Relaxed structures from a DFT study of an O vacancy near the interface of HfO2 on Si(001)

They can include metastable forms and reference structures, such as a clean host or a free molecule. Learned potentials proposed many of the starting structures, and made any amorphous part.

A periodic cell (H4Hf39O89Si104, charge +2), relaxed in r2SCAN:
236
Lattice="10.8885 0 0 0 10.8885 0 -0.3885 -0.5417 31.6355" pbc="T T T"
O 1.306 9.346 0.131
O 1.209 4.173 0.225
Si 7.629 8.36 0.382
Si 0.141 10.476 0.411
Si 5.337 10.684 0.404
Si 2.383 3.06 0.556
Si 10.86 5.184 0.634
Si 7.423 3.17 0.718
Si 5.812 4.969 0.724
Si 2.366 8.214 0.672
Si 1.213 1.308 1.685
Si 9.306 9.469 1.691
Si 6.515 1.32 1.814
Si 9.297 4.012 1.902
Si 3.957 4.101 1.924
Si 6.681 6.785 1.897
Si 3.907 9.488 1.864
Si 1.12 6.742 1.958
Si 7.993 -0.026 3.101
Si 10.708 2.599 3.146
Si 2.542 0.01 3.17
Si 5.267 8.121 3.222
Si 10.613 8.145 3.197
Si 5.207 2.647 3.268
Si 2.569 5.44 3.266
Si 8.047 5.458 3.283
Si 9.336 1.296 4.536
Si 1.178 4.012 4.528
Si 1.146 9.516 4.513
Si 6.651 9.511 4.523
Si 3.866 1.309 4.622
Si 6.62 4.053 4.562
Si 3.898 6.8 4.617
Si 9.372 6.794 4.65
Si 5.281 -0.046 5.918
Si 10.688 -0.042 5.916
Si 2.516 2.69 5.947
Si 7.994 2.683 5.903
Si 5.261 5.41 5.941
Si 10.749 5.395 5.929
Si 2.508 8.165 5.917
Si 7.976 8.162 5.939
Si 1.152 1.326 7.284
Si 6.632 1.327 7.287
Si 9.358 4.045 7.266
Si 3.894 4.051 7.307
Si 1.195 6.771 7.305
Si 6.623 6.79 7.285
Si 3.899 9.497 7.272
Si 9.343 9.499 7.309
Si 2.54 -0.025 8.618
Si 10.705 2.698 8.646
Si 8.004 5.424 8.611
Si 5.246 8.132 8.642
Si 7.984 -0.028 8.672
Si 5.269 2.686 8.656
Si 2.552 5.418 8.683
Si 10.704 8.128 8.659
Si 3.877 1.322 10.004
Si 9.357 1.348 10.016
Si 1.173 4.045 10.032
Si 6.652 4.08 9.978
Si 3.93 6.773 10.04
Si 9.345 6.755 10.018
Si 1.205 9.499 9.99
Si 6.594 9.491 10.017
Si -0.137 -0.01 11.343
Si 8.014 2.751 11.349
Si 5.221 -0.031 11.376
Si 2.539 2.681 11.392
Si 5.303 5.397 11.385
Si 10.714 5.413 11.401
Si 2.558 8.148 11.367
Si 7.938 8.088 11.358
Si 6.574 1.432 12.63
Si 9.345 9.49 12.59
Si 3.932 4.033 12.733
Si 1.234 6.768 12.728
Si 1.192 1.33 12.791
Si 9.361 4.068 12.797
Si 6.625 6.729 12.814
Si 3.884 9.484 12.785
Si 7.975 0.042 13.809
Si 10.681 8.143 13.963
Si 5.277 2.71 14.148
Si 2.641 5.413 14.104
Si 5.217 8.084 14.145
Si 2.547 -0.026 14.18
Si -0.127 2.735 14.167
Si 7.999 5.377 14.223
Si 6.679 9.589 15.166
Si 9.223 1.339 15.285
Si 9.48 6.76 15.442
Si 1.125 9.427 15.41
Si 1.306 4.095 15.537
Si 3.974 1.292 15.564
Si 6.593 4.045 15.64
Si 3.914 6.731 15.646
Si 8.131 8.353 16.437
Si 10.343 -0.255 16.511
Si 1.987 7.647 16.663
Si 5.566 -0.012 16.77
Si 7.682 2.301 16.796
Si 0.367 5.881 16.751
Si 2.939 2.963 16.866
Si 5.131 5.24 17.137
O 9.194 9.523 17.196
O 6.646 1.109 17.364
O 7.033 7.695 17.408
O 4.052 4.004 17.618
O 10.615 0.483 17.981
H 8.394 2.837 17.986
O 5.017 9.901 18.021
H 2.157 8.1 18.063
O 2.455 2.318 18.329
O 0.092 5.44 18.298
O 5.666 5.868 18.577
Hf 5.94 8.031 19.034
Hf 9.235 10.28 19.231
Hf 0.962 1.444 19.421
O 7.669 9.107 19.461
O 1.683 10.369 19.54
O 3.832 7.92 19.622
Hf 3.661 10.015 19.71
O 10.575 2.912 19.765
O 8.683 6.256 19.782
O 8.135 0.962 19.875
O 5.817 3.495 19.945
O 4.533 1.014 20
Hf 3.935 3.057 19.954
Hf 10.195 4.931 20.018
O 10.128 8.818 20.233
Hf 6.946 5.082 20.377
O 3.084 4.774 20.509
O 8.536 3.883 20.704
O 6.558 7.135 20.723
O 5.412 9.587 20.717
O 10.499 0.449 20.772
Hf 6.398 0.552 20.858
O 2.143 2.101 20.979
Hf 8.46 7.884 21.14
Hf 3.158 6.751 21.179
Hf 9.211 2.081 21.378
O 0.654 5.306 21.457
Hf 0.801 9.673 21.481
O 1.47 7.744 21.607
O 2.896 10.158 21.647
O 7.575 9.957 21.907
O 7.276 1.934 22.113
O 4.105 2.941 22.225
Hf 1.842 3.79 22.329
O 9.172 6.228 22.333
O 4.426 7.598 22.336
O 6.608 5.065 22.36
O -0.163 2.842 22.538
O 5.303 0.407 22.704
Hf 3.313 0.891 22.75
O 10.083 8.671 22.729
Hf 5.692 9.014 22.833
O 3.165 5.4 22.971
Hf 0.168 6.737 23.02
O 7.466 7.95 23.195
O 0.93 -0.322 23.326
O 9.167 0.811 23.396
Hf 5.046 4.368 23.466
O 2.07 2.219 23.661
Hf 8.641 9.752 23.743
O 0.918 5.022 24.034
Hf 7.816 6.002 24.002
Hf 6.875 1.443 24.072
Hf 0.203 1.489 24.096
O 1.653 7.693 24.338
O 3.297 -0.247 24.455
O 6.334 3.285 24.459
O 6.73 10.318 24.479
O 5.76 5.978 24.576
O 9.951 6.66 24.796
O 4.958 8.595 24.762
Hf 2.663 5.976 24.986
O 3.733 4.153 25.193
O 8.582 4.461 25.172
Hf 1.649 9.575 25.284
O 5.125 1.394 25.509
O 0.293 2.867 25.535
O 8.948 9.632 25.687
O 0.745 0.419 25.805
O 8.054 1.477 25.764
Hf 10.539 4.798 25.768
O 7.675 7.097 25.767
Hf 4.789 10.317 25.889
Hf 5.701 7.282 26.149
O 1.431 5.659 26.543
O 3.68 6.842 26.5
Hf 4.337 2.883 26.621
Hf 9.442 7.773 26.576
O 0.38 8.684 26.719
Hf 7.758 3.285 26.772
O 3.073 9.537 26.769
O 5.891 4.151 26.922
O 6.23 9.222 27.037
Hf 8.019 -0.131 27.307
O 9.747 3.379 27.306
Hf 0.451 1.828 27.388
O 2.453 2.704 27.441
O 9.886 5.985 27.471
O 4.489 0.419 27.901
O 9.815 0.491 27.885
O 7.065 1.697 27.968
O 6.154 6.737 28.112
Hf 2.344 6.677 28.153
O 8.907 8.89 28.197
O 1.426 0.229 28.556
O 7.822 4.319 28.696
O 3.655 5.274 28.703
Hf -0.066 9.727 28.737
O 4.742 2.947 28.82
Hf 3.138 9.964 28.814
Hf 5.856 4.889 28.897
Hf 10.014 4.622 29.011
O 1.658 8.493 28.997
O 0.451 2.992 29.113
O 6.946 -0.44 29.182
Hf 2.413 3.655 29.247
O 1.156 5.398 29.173
O 4.372 8.434 29.169
Hf 6.365 8.484 29.214
Hf 5.668 1.171 29.315
O 7.491 7.341 30.483
O 10.188 10.257 30.525
O 4.412 -0.074 30.592
O 2.749 2.391 30.747
O 5.372 4.881 30.8
H 7.204 2.298 30.851
O 9.748 5.113 30.901
H 2.629 6.997 31.145
O 6.064 8.991 31.525

A periodic cell (H4Hf39O89Si104, charge +2), relaxed in HSE06:
236
Lattice="10.8885 0 0 0 10.8885 0 -0.3885 -0.5417 31.6355" pbc="T T T"
O 1.314 9.35 0.162
O 1.204 4.164 0.262
Si 7.63 8.369 0.402
Si 0.149 10.479 0.424
Si 5.345 10.688 0.423
Si 2.384 3.062 0.58
Si 5.821 4.965 0.746
Si 10.862 5.181 0.652
Si 2.369 8.219 0.704
Si 7.426 3.171 0.761
Si 1.215 1.31 1.706
Si 9.311 9.475 1.706
Si 6.516 1.318 1.843
Si 9.301 4.018 1.927
Si 3.961 4.101 1.943
Si 6.682 6.789 1.911
Si 3.913 9.495 1.886
Si 1.12 6.741 1.977
Si 7.999 -0.025 3.118
Si 2.545 0.015 3.187
Si 10.711 2.6 3.163
Si 5.27 8.122 3.237
Si 10.613 8.147 3.21
Si 5.207 2.648 3.286
Si 2.573 5.442 3.28
Si 8.048 5.465 3.297
Si 9.339 1.298 4.549
Si 1.182 4.013 4.539
Si 1.148 9.518 4.522
Si 6.655 9.511 4.535
Si 3.867 1.312 4.638
Si 6.622 4.056 4.569
Si 3.9 6.802 4.629
Si 9.373 6.798 4.663
Si 5.284 -0.045 5.925
Si 10.691 -0.042 5.923
Si 7.995 2.686 5.909
Si 5.263 5.41 5.948
Si 10.752 5.396 5.934
Si 2.509 8.167 5.923
Si 7.978 8.164 5.949
Si 2.517 2.693 5.958
Si 1.153 1.327 7.288
Si 6.634 1.328 7.29
Si 9.36 4.047 7.267
Si 3.897 4.053 7.313
Si 1.197 6.772 7.308
Si 6.624 6.79 7.289
Si 3.901 9.497 7.274
Si 9.345 9.501 7.315
Si 2.542 -0.026 8.616
Si 10.705 2.698 8.645
Si 8.007 5.425 8.609
Si 5.247 8.133 8.64
Si 7.986 -0.026 8.672
Si 5.271 2.686 8.656
Si 2.554 5.42 8.683
Si 10.706 8.128 8.659
Si 3.88 1.321 9.998
Si 9.358 1.35 10.013
Si 1.174 4.045 10.026
Si 6.655 4.081 9.973
Si 3.932 6.775 10.037
Si 9.348 6.755 10.013
Si 1.207 9.499 9.986
Si 6.595 9.492 10.011
Si -0.135 -0.01 11.334
Si 8.017 2.753 11.342
Si 7.939 8.088 11.346
Si 5.223 -0.031 11.368
Si 2.539 2.678 11.38
Si 5.305 5.397 11.374
Si 10.716 5.412 11.392
Si 2.559 8.15 11.36
Si 6.576 1.433 12.618
Si 9.344 9.489 12.575
Si 3.934 4.028 12.713
Si 1.236 6.766 12.715
Si 1.194 1.329 12.778
Si 9.364 4.067 12.787
Si 6.628 6.73 12.798
Si 3.885 9.486 12.774
Si 7.975 0.04 13.792
Si 10.682 8.142 13.943
Si 5.276 2.709 14.129
Si 2.643 5.407 14.081
Si 5.219 8.083 14.126
Si 2.548 -0.025 14.167
Si -0.124 2.732 14.151
Si 8 5.378 14.204
Si 6.678 9.588 15.149
Si 9.228 1.335 15.265
Si 9.481 6.764 15.418
Si 1.125 9.424 15.387
Si 3.976 1.294 15.547
Si 1.311 4.092 15.515
Si 6.591 4.047 15.613
Si 3.916 6.724 15.613
Si 8.136 8.36 16.418
Si 10.345 -0.26 16.496
Si 1.99 7.637 16.626
Si 0.368 5.878 16.717
Si 5.565 -0.011 16.753
Si 7.68 2.301 16.76
Si 2.946 2.968 16.853
Si 5.133 5.244 17.112
O 9.197 9.524 17.181
O 6.645 1.114 17.328
O 7.045 7.718 17.399
O 4.054 4.014 17.589
O 10.625 0.47 17.967
H 8.386 2.835 17.952
H 2.179 8.081 18.026
O 5.021 9.916 18.014
O 2.468 2.325 18.318
O 0.083 5.435 18.259
O 5.674 5.881 18.542
Hf 5.951 8.033 19.025
Hf 9.245 10.272 19.221
Hf 0.974 1.438 19.404
O 7.682 9.1 19.469
O 1.696 10.372 19.535
O 3.837 7.932 19.616
Hf 3.676 10.024 19.712
O 10.581 2.901 19.751
O 8.705 6.253 19.799
O 8.142 0.944 19.875
O 4.548 1.022 20.014
Hf 3.932 3.062 19.966
O 5.803 3.527 19.953
Hf 10.209 4.921 19.985
O 10.131 8.822 20.24
Hf 6.961 5.082 20.381
O 3.074 4.782 20.511
O 8.552 3.879 20.686
O 6.568 7.125 20.705
O 5.421 9.587 20.716
O 10.512 0.447 20.755
Hf 6.41 0.542 20.87
O 2.144 2.111 20.963
Hf 8.462 7.882 21.144
Hf 3.165 6.76 21.176
Hf 9.223 2.078 21.362
O 0.635 5.299 21.453
Hf 0.804 9.671 21.479
O 1.471 7.74 21.607
O 2.897 10.165 21.642
O 7.572 9.949 21.921
O 7.299 1.919 22.114
O 4.09 2.95 22.22
Hf 1.838 3.792 22.325
O 4.434 7.599 22.33
O 6.62 5.067 22.362
O 9.167 6.239 22.355
O -0.16 2.828 22.532
O 5.308 0.411 22.707
O 10.085 8.671 22.731
Hf 3.316 0.89 22.752
Hf 5.693 9.015 22.844
O 3.161 5.408 22.968
Hf 0.164 6.734 23.021
O 7.463 7.948 23.199
O 0.942 -0.325 23.323
O 9.176 0.796 23.412
Hf 5.048 4.381 23.456
O 2.069 2.216 23.648
Hf 8.637 9.742 23.751
O 0.92 5.023 24.035
Hf 7.824 5.998 24.014
Hf 6.882 1.441 24.077
Hf 0.208 1.483 24.093
O 1.651 7.689 24.34
O 6.31 3.272 24.434
O 3.311 -0.252 24.454
O 6.728 10.316 24.478
O 5.772 5.972 24.582
O 9.954 6.648 24.804
O 4.969 8.586 24.772
Hf 2.659 5.975 24.983
O 3.741 4.162 25.185
O 8.583 4.45 25.19
Hf 1.658 9.575 25.282
O 5.131 1.388 25.531
O 0.291 2.858 25.536
O 8.94 9.618 25.694
O 0.76 0.418 25.799
O 8.042 1.47 25.779
Hf 10.542 4.79 25.773
O 7.682 7.091 25.776
Hf 4.8 10.309 25.894
Hf 5.71 7.272 26.159
O 1.439 5.654 26.544
O 3.683 6.834 26.499
Hf 4.346 2.893 26.612
Hf 9.454 7.766 26.579
O 0.381 8.692 26.713
Hf 7.781 3.273 26.805
O 3.081 9.536 26.767
O 5.913 4.133 26.933
O 6.231 9.204 27.045
Hf 8.036 -0.142 27.322
O 9.77 3.381 27.317
Hf 0.469 1.819 27.387
O 2.47 2.693 27.442
O 9.902 5.979 27.479
O 4.512 0.387 27.914
O 9.835 0.482 27.885
O 7.1 1.683 28.002
O 6.155 6.722 28.127
Hf 2.358 6.659 28.153
O 8.931 8.889 28.2
O 1.44 0.217 28.556
O 7.837 4.309 28.706
O 3.67 5.252 28.702
Hf -0.052 9.722 28.741
O 4.754 2.926 28.818
Hf 3.147 9.95 28.808
Hf 5.863 4.869 28.91
Hf 10.039 4.617 29.022
O 1.668 8.477 28.985
O 0.472 2.984 29.111
O 6.955 -0.46 29.184
O 1.179 5.38 29.179
O 4.373 8.424 29.183
Hf 6.361 8.472 29.227
Hf 5.683 1.152 29.319
Hf 2.429 3.638 29.253
O 7.488 7.35 30.506
O 10.213 10.251 30.534
O 4.433 -0.074 30.609
O 2.748 2.4 30.772
O 5.388 4.848 30.814
H 7.217 2.294 30.899
O 9.767 5.101 30.91
H 2.631 7.006 31.177
O 6.068 8.995 31.551

A periodic cell (H4Hf39O89Si104, charge +1, net moment 1 μB), relaxed in HSE06:
236
Lattice="10.8885 0 0 0 10.8885 0 -0.3885 -0.5417 31.6355" pbc="T T T"
O 1.323 9.348 0.176
O 1.19 4.144 0.285
Si 7.632 8.38 0.401
Si 0.157 10.479 0.415
Si 5.355 10.701 0.434
Si 2.395 3.066 0.565
Si 5.824 4.963 0.743
Si 10.864 5.181 0.654
Si 2.379 8.218 0.711
Si 7.434 3.172 0.768
Si 1.225 1.31 1.697
Si 9.318 9.478 1.705
Si 6.523 1.325 1.858
Si 9.3 4.024 1.934
Si 3.966 4.1 1.942
Si 6.685 6.792 1.906
Si 3.92 9.499 1.891
Si 1.125 6.74 1.979
Si 8.005 -0.025 3.122
Si 2.545 0.014 3.188
Si 10.717 2.6 3.157
Si 5.273 8.121 3.238
Si 10.615 8.147 3.21
Si 5.207 2.65 3.293
Si 2.576 5.439 3.281
Si 8.044 5.468 3.3
Si 9.345 1.3 4.549
Si 1.183 4.011 4.539
Si 1.148 9.517 4.524
Si 6.658 9.51 4.536
Si 3.865 1.312 4.64
Si 6.621 4.058 4.575
Si 3.902 6.801 4.63
Si 9.372 6.8 4.664
Si 5.283 -0.047 5.925
Si 10.691 -0.042 5.926
Si 7.995 2.685 5.91
Si 10.75 5.395 5.933
Si 2.508 8.165 5.924
Si 2.516 2.691 5.962
Si 5.261 5.411 5.953
Si 7.978 8.164 5.953
Si 1.152 1.325 7.292
Si 6.632 1.327 7.291
Si 9.358 4.046 7.269
Si 3.894 4.051 7.316
Si 1.194 6.77 7.309
Si 6.622 6.789 7.293
Si 3.9 9.496 7.276
Si 9.343 9.5 7.318
Si 2.54 -0.029 8.619
Si 10.701 2.696 8.647
Si 8.003 5.422 8.612
Si 5.244 8.131 8.644
Si 7.982 -0.028 8.675
Si 5.268 2.683 8.658
Si 2.549 5.417 8.686
Si 10.702 8.125 8.661
Si 3.876 1.319 10.002
Si 9.352 1.348 10.015
Si 1.169 4.041 10.03
Si 6.649 4.078 9.976
Si 3.926 6.772 10.039
Si 9.343 6.751 10.017
Si 1.203 9.496 9.988
Si 6.59 9.49 10.015
Si 10.748 -0.012 11.335
Si 8.008 2.748 11.345
Si 7.932 8.083 11.349
Si 5.216 -0.035 11.373
Si 2.533 2.673 11.385
Si 5.295 5.392 11.377
Si 10.709 5.406 11.397
Si 2.553 8.145 11.364
Si 6.568 1.429 12.624
Si 9.339 9.487 12.574
Si 3.926 4.024 12.721
Si 1.23 6.76 12.719
Si 1.186 1.323 12.784
Si 9.355 4.061 12.79
Si 6.617 6.726 12.799
Si 3.876 9.485 12.778
Si 7.969 0.035 13.795
Si 10.676 8.141 13.94
Si 5.266 2.703 14.136
Si 2.631 5.398 14.09
Si 5.209 8.081 14.127
Si 2.538 -0.03 14.177
Si -0.135 2.725 14.156
Si 7.987 5.371 14.202
Si 6.67 9.584 15.149
Si 9.22 1.324 15.273
Si 9.466 6.764 15.405
Si 1.111 9.416 15.396
Si 1.296 4.08 15.523
Si 3.961 1.294 15.557
Si 6.583 4.042 15.616
Si 3.906 6.723 15.612
Si 8.12 8.348 16.423
Si 10.328 -0.275 16.513
Si 1.972 7.62 16.629
Si 0.334 5.867 16.714
Si 5.554 -0.019 16.75
Si 7.672 2.295 16.765
Si 2.925 2.961 16.879
Si 5.119 5.24 17.108
O 9.185 9.503 17.185
O 6.636 1.106 17.313
O 7.021 7.685 17.377
O 4.024 4.034 17.55
O 10.609 0.448 17.977
H 8.385 2.822 17.953
H 2.166 8.06 18.028
O 5.015 9.899 17.994
O -0.005 5.431 18.238
O 2.451 2.315 18.331
O 5.647 5.856 18.545
Hf 5.949 8.016 19.031
Hf 9.242 10.248 19.251
Hf 0.971 1.418 19.427
O 7.685 9.062 19.45
O 1.679 10.332 19.525
O 3.859 7.907 19.587
Hf 3.664 9.998 19.706
O 10.579 2.883 19.762
O 8.61 6.218 19.825
O 8.117 0.916 19.879
O 5.851 3.386 19.886
O 4.504 1.002 19.991
Hf 10.128 4.899 19.977
Hf 3.948 3.058 20.063
O 10.113 8.782 20.27
Hf 6.845 5.045 20.429
O 2.79 4.66 20.485
O 8.504 3.836 20.666
O 6.523 7.138 20.739
O 5.428 9.594 20.689
O 10.494 0.414 20.75
Hf 6.365 0.572 20.867
O 2.117 2.001 21.012
Hf 3.253 6.67 21.142
Hf 8.414 7.857 21.151
Hf 9.198 2.056 21.361
O 0.491 5.288 21.479
Hf 0.83 9.627 21.47
O 1.511 7.69 21.585
O 2.92 10.105 21.624
O 7.549 9.955 21.914
O 7.282 1.906 22.139
O 4.079 2.933 22.178
Hf 1.763 3.801 22.269
O 9.168 6.309 22.375
O 4.402 7.619 22.359
O -0.185 2.829 22.521
O 6.827 4.993 22.457
O 5.254 0.411 22.697
Hf 3.236 0.867 22.743
O 10.141 8.729 22.794
Hf 5.671 9.027 22.836
O 3.092 5.414 22.927
Hf 0.172 6.757 22.998
O 7.451 7.967 23.216
O 1.048 -0.244 23.259
Hf 5.037 4.494 23.306
O 9.212 0.786 23.39
O 2.068 2.261 23.65
Hf 8.618 9.765 23.737
O 0.897 5.045 24.035
Hf 7.849 6.006 24.017
Hf 0.216 1.498 24.068
Hf 6.798 1.471 24.087
O 1.641 7.723 24.337
O 6.108 3.258 24.408
O 3.31 -0.259 24.479
O 5.769 5.997 24.542
O 6.697 10.338 24.48
O 9.947 6.651 24.814
O 4.969 8.58 24.783
Hf 2.639 5.994 24.954
O 3.71 4.231 25.117
O 8.569 4.431 25.2
Hf 1.665 9.582 25.276
O 0.279 2.864 25.528
O 5.113 1.362 25.573
O 8.912 9.618 25.693
O 0.74 0.414 25.775
O 8.004 1.499 25.762
Hf 10.538 4.8 25.762
O 7.678 7.07 25.816
Hf 4.795 10.29 25.908
Hf 5.705 7.253 26.143
Hf 4.369 2.975 26.482
O 1.433 5.664 26.535
O 3.676 6.831 26.491
Hf 9.444 7.769 26.571
O 0.371 8.708 26.723
Hf 7.803 3.28 26.832
O 3.068 9.51 26.78
O 5.943 4.168 26.915
O 6.235 9.187 27.055
Hf 8.033 -0.141 27.312
O 9.787 3.383 27.331
Hf 0.487 1.821 27.36
O 2.505 2.695 27.376
O 9.911 5.983 27.49
O 4.521 0.324 27.938
O 9.838 0.49 27.865
O 7.115 1.687 28.013
Hf 2.359 6.659 28.13
O 6.144 6.72 28.133
O 8.928 8.898 28.2
O 1.446 0.217 28.543
O 7.844 4.31 28.726
O 3.687 5.263 28.682
Hf -0.053 9.724 28.712
O 4.75 2.93 28.777
Hf 3.14 9.934 28.813
Hf 5.871 4.868 28.903
Hf 10.084 4.617 29.017
O 1.66 8.464 28.989
O 0.519 2.976 29.088
O 6.957 -0.457 29.184
Hf 2.486 3.62 29.195
O 1.208 5.364 29.172
O 4.378 8.428 29.219
Hf 6.363 8.475 29.207
Hf 5.67 1.151 29.292
O 7.487 7.36 30.509
O 10.226 10.243 30.526
O 4.442 -0.05 30.636
O 2.762 2.422 30.763
O 5.38 4.833 30.812
H 7.239 2.293 30.915
O 9.784 5.102 30.908
H 2.642 7.002 31.189
O 6.079 9.01 31.576

A periodic cell (H4Hf39O89Si104), relaxed in HSE06:
236
Lattice="10.8885 0 0 0 10.8885 0 -0.3885 -0.5417 31.6355" pbc="T T T"
O 1.338 9.359 0.184
O 1.189 4.15 0.304
Si 7.647 8.4 0.408
Si 0.165 10.484 0.41
Si 5.382 10.731 0.446
Si 2.398 3.075 0.568
Si 5.835 4.974 0.742
Si 10.863 5.191 0.653
Si 2.396 8.23 0.712
Si 7.447 3.186 0.775
Si 1.229 1.318 1.696
Si 9.333 9.489 1.714
Si 6.541 1.344 1.877
Si 9.306 4.038 1.944
Si 3.975 4.109 1.94
Si 6.694 6.805 1.906
Si 3.936 9.518 1.887
Si 1.134 6.752 1.974
Si 8.02 -0.013 3.131
Si 2.552 0.023 3.186
Si 10.724 2.61 3.159
Si 5.281 8.134 3.237
Si 10.628 8.156 3.212
Si 5.215 2.666 3.3
Si 2.583 5.448 3.277
Si 8.048 5.482 3.305
Si 1.191 4.022 4.537
Si 1.158 9.528 4.526
Si 6.666 9.52 4.537
Si 3.87 1.323 4.639
Si 9.355 1.312 4.556
Si 6.626 4.073 4.58
Si 3.908 6.813 4.626
Si 9.38 6.812 4.665
Si 5.288 -0.038 5.923
Si 10.699 -0.033 5.929
Si 8 2.696 5.911
Si 10.755 5.404 5.931
Si 2.515 8.173 5.924
Si 2.521 2.702 5.96
Si 5.264 5.423 5.954
Si 7.983 8.174 5.953
Si 1.159 1.336 7.292
Si 6.636 1.336 7.29
Si 3.897 4.062 7.314
Si 9.364 4.057 7.269
Si 1.198 6.779 7.307
Si 6.627 6.8 7.291
Si 3.905 9.505 7.274
Si 9.348 9.511 7.318
Si 2.545 -0.019 8.617
Si 10.705 2.705 8.645
Si 8.006 5.431 8.61
Si 5.248 8.14 8.642
Si 7.984 -0.02 8.674
Si 5.269 2.692 8.654
Si 2.55 5.424 8.685
Si 10.704 8.133 8.659
Si 3.879 1.327 10
Si 9.356 1.357 10.011
Si 1.17 4.049 10.03
Si 6.65 4.086 9.97
Si 3.927 6.781 10.034
Si 9.343 6.76 10.015
Si 1.204 9.506 9.982
Si 6.592 9.497 10.014
Si 10.748 -0.006 11.331
Si 8.008 2.754 11.336
Si 7.933 8.091 11.349
Si 5.218 -0.028 11.371
Si 2.534 2.678 11.383
Si 5.296 5.4 11.37
Si 10.706 5.413 11.394
Si 2.553 8.155 11.355
Si 6.574 1.433 12.619
Si 9.339 9.497 12.575
Si 3.927 4.031 12.712
Si 1.227 6.773 12.707
Si 1.184 1.326 12.781
Si 9.347 4.066 12.783
Si 6.614 6.733 12.796
Si 3.873 9.491 12.773
Si 7.971 0.042 13.801
Si 10.676 8.149 13.939
Si -0.145 2.728 14.145
Si 5.269 2.704 14.123
Si 2.624 5.411 14.068
Si 5.205 8.089 14.122
Si 2.537 -0.028 14.175
Si 7.979 5.374 14.198
Si 6.666 9.59 15.149
Si 9.223 1.328 15.284
Si 9.459 6.771 15.395
Si 1.106 9.421 15.402
Si 3.962 1.304 15.539
Si 1.289 4.089 15.486
Si 6.573 4.043 15.611
Si 3.896 6.725 15.596
Si 8.114 8.351 16.425
Si 10.326 -0.274 16.536
Si 1.963 7.614 16.624
Si 5.546 -0.008 16.746
Si 0.322 5.857 16.698
Si 7.669 2.305 16.768
Si 2.888 2.954 16.847
Si 5.086 5.227 17.09
O 9.182 9.495 17.184
O 6.638 1.109 17.295
O 7.006 7.676 17.358
O 3.97 4.044 17.495
O 10.604 0.425 18.002
H 8.389 2.832 17.951
H 2.172 8.043 18.024
O 5.006 9.919 17.987
O 2.325 2.26 18.209
O -0.036 5.404 18.207
O 5.615 5.842 18.519
Hf 5.941 8.005 19.028
Hf 9.255 10.23 19.278
O 7.689 9.039 19.442
Hf 1.005 1.417 19.455
O 1.682 10.314 19.541
O 3.866 7.908 19.582
Hf 3.673 10.015 19.721
O 10.574 2.855 19.784
O 5.971 3.279 19.761
O 8.599 6.201 19.834
O 8.118 0.894 19.879
O 4.487 1.025 20.038
Hf 10.101 4.873 19.963
Hf 4.08 3.175 20.267
O 10.111 8.747 20.29
Hf 6.779 4.981 20.442
O 2.663 4.611 20.503
O 8.5 3.816 20.68
O 6.499 7.119 20.719
O 5.44 9.592 20.678
O 10.496 0.385 20.767
Hf 6.354 0.585 20.859
O 2.128 1.997 21.048
Hf 3.336 6.594 21.123
Hf 8.39 7.817 21.134
Hf 9.194 2.037 21.358
O 0.409 5.271 21.496
Hf 0.849 9.587 21.476
O 1.532 7.649 21.587
O 2.934 10.079 21.64
O 7.543 9.956 21.92
O 7.269 1.905 22.135
O 4.143 2.846 22.279
Hf 1.694 3.803 22.265
O 9.164 6.338 22.401
O 4.427 7.585 22.369
O -0.21 2.82 22.542
O 6.886 4.99 22.481
O 5.256 0.378 22.708
Hf 3.227 0.862 22.746
O 10.168 8.738 22.828
Hf 5.664 9.028 22.829
O 3.08 5.388 22.927
Hf 0.176 6.763 22.989
O 7.436 7.968 23.218
O 1.065 -0.257 23.268
Hf 5.062 4.514 23.253
O 9.21 0.775 23.386
O 2.05 2.256 23.654
Hf 8.615 9.758 23.724
O 0.886 5.044 24.037
Hf 7.852 6.012 24.019
Hf 0.214 1.479 24.069
Hf 6.779 1.477 24.076
O 1.649 7.718 24.347
O 6.134 3.273 24.422
O 3.305 -0.263 24.496
O 5.762 6 24.542
O 6.694 10.341 24.513
O 9.952 6.653 24.827
O 4.962 8.577 24.783
Hf 2.643 5.977 24.937
O 3.701 4.224 25.114
O 8.573 4.437 25.204
Hf 1.668 9.575 25.266
O 0.267 2.854 25.53
O 5.102 1.366 25.555
O 8.92 9.613 25.69
O 0.736 0.402 25.785
O 8.007 1.501 25.751
Hf 10.535 4.795 25.757
O 7.671 7.067 25.834
Hf 4.809 10.291 25.894
Hf 5.693 7.245 26.134
Hf 4.362 2.98 26.461
O 1.429 5.644 26.527
O 3.669 6.816 26.493
Hf 9.44 7.764 26.564
O 0.374 8.701 26.74
Hf 7.786 3.284 26.801
O 3.078 9.488 26.779
O 5.927 4.176 26.918
O 6.239 9.188 27.059
Hf 8.028 -0.136 27.287
O 9.769 3.372 27.332
Hf 0.478 1.818 27.354
O 2.498 2.691 27.372
O 9.912 5.979 27.494
O 4.515 0.33 27.926
O 9.833 0.482 27.864
O 7.104 1.694 27.992
Hf 2.327 6.642 28.108
O 6.128 6.725 28.139
O 8.918 8.891 28.201
O 1.444 0.209 28.546
O 7.833 4.315 28.721
O 3.668 5.271 28.694
Hf -0.056 9.716 28.698
O 4.739 2.938 28.788
Hf 3.138 9.921 28.781
Hf 5.861 4.871 28.895
Hf 10.063 4.606 29.008
O 1.67 8.45 28.99
O 0.509 2.968 29.087
O 6.968 -0.44 29.176
Hf 2.479 3.617 29.185
O 1.191 5.351 29.171
Hf 6.396 8.488 29.189
Hf 5.663 1.156 29.273
O 4.424 8.486 29.27
O 7.506 7.382 30.52
O 10.227 10.233 30.526
O 4.482 0.006 30.67
O 2.753 2.431 30.766
O 5.386 4.843 30.816
H 7.269 2.3 30.932
O 9.776 5.095 30.909
H 2.657 7.009 31.194
O 6.112 9.043 31.612
